Relaxed point defects in HoRh (Pm-3m)

Each is one defect in a periodic cell, named by the atoms that it adds and removes. Nearby atoms may have rearranged, and its site needn't be the most stable one. Unless it was free, the lattice is the bulk crystal's, which may come from another functional.

One Ho vacancy (Ho26Rh27), relaxed in r2SCAN:
53
Lattice="10.1439 0 0 0 10.1439 0 0 0 10.1439" pbc="T T T"
Ho 3.211 0 0
Ho 6.933 0 0
Ho 0 3.211 0
Ho 3.379 3.379 0
Ho 6.765 3.379 0
Ho 3.379 6.765 0
Ho 6.765 6.765 0
Ho 0 6.933 0
Rh 1.744 1.744 1.744
Rh 5.072 1.666 1.666
Rh 8.4 1.744 1.744
Rh 1.666 5.072 1.666
Rh 5.072 5.072 1.688
Rh 8.478 5.072 1.666
Rh 1.744 8.4 1.744
Rh 8.4 8.4 1.744
Rh 5.072 8.478 1.666
Ho 0 0 3.211
Ho 3.379 0 3.379
Ho 6.765 0 3.379
Ho 0 3.379 3.379
Ho 3.379 3.379 3.379
Ho 6.765 3.379 3.379
Ho 0 6.765 3.379
Ho 3.379 6.765 3.379
Ho 6.765 6.765 3.379
Rh 1.666 1.666 5.072
Rh 5.072 1.688 5.072
Rh 8.478 1.666 5.072
Rh 1.688 5.072 5.072
Rh 5.072 5.072 5.072
Rh 8.456 5.072 5.072
Rh 1.666 8.478 5.072
Rh 5.072 8.456 5.072
Rh 8.478 8.478 5.072
Ho 3.379 0 6.765
Ho 6.765 0 6.765
Ho 0 3.379 6.765
Ho 3.379 3.379 6.765
Ho 6.765 3.379 6.765
Ho 0 6.765 6.765
Ho 3.379 6.765 6.765
Ho 6.765 6.765 6.765
Ho 0 0 6.933
Rh 1.744 1.744 8.4
Rh 8.4 1.744 8.4
Rh 1.744 8.4 8.4
Rh 8.4 8.4 8.4
Rh 5.072 1.666 8.478
Rh 1.666 5.072 8.478
Rh 5.072 5.072 8.456
Rh 8.478 5.072 8.478
Rh 5.072 8.478 8.478

One Rh vacancy (Ho27Rh26), relaxed in r2SCAN:
53
Lattice="10.1439 0 0 0 10.1439 0 0 0 10.1439" pbc="T T T"
Ho 0.006 0.006 0.006
Ho 3.376 0.006 0.006
Ho 6.763 0.001 0.001
Ho 0.006 3.376 0.006
Ho 3.376 3.376 0.006
Ho 6.763 3.38 0.001
Ho 0.001 6.763 0.001
Ho 3.38 6.763 0.001
Ho 6.763 6.763 0.001
Rh 5.071 1.691 1.691
Rh 8.455 1.691 1.691
Rh 1.691 5.071 1.691
Rh 5.069 5.069 1.691
Rh 8.456 5.069 1.691
Rh 1.691 8.455 1.691
Rh 5.069 8.456 1.691
Rh 8.456 8.456 1.691
Ho 0.006 0.006 3.376
Ho 3.376 0.006 3.376
Ho 6.763 0.001 3.38
Ho 0.006 3.376 3.376
Ho 3.376 3.376 3.376
Ho 6.763 3.38 3.38
Ho 0.001 6.763 3.38
Ho 3.38 6.763 3.38
Ho 6.763 6.763 3.381
Rh 1.691 1.691 5.071
Rh 5.069 1.691 5.069
Rh 8.456 1.691 5.069
Rh 1.691 5.069 5.069
Rh 5.062 5.062 5.062
Rh 8.463 5.062 5.062
Rh 1.691 8.456 5.069
Rh 5.062 8.463 5.062
Rh 8.463 8.463 5.062
Ho 0.001 0.001 6.763
Ho 3.38 0.001 6.763
Ho 6.763 0.001 6.763
Ho 0.001 3.38 6.763
Ho 3.38 3.38 6.763
Ho 6.763 3.381 6.763
Ho 0.001 6.763 6.763
Ho 3.381 6.763 6.763
Ho 6.763 6.763 6.763
Rh 1.691 1.691 8.455
Rh 5.069 1.691 8.456
Rh 8.456 1.691 8.456
Rh 1.691 5.069 8.456
Rh 5.062 5.062 8.463
Rh 8.463 5.062 8.463
Rh 1.691 8.456 8.456
Rh 5.062 8.463 8.463
Rh 8.463 8.463 8.463
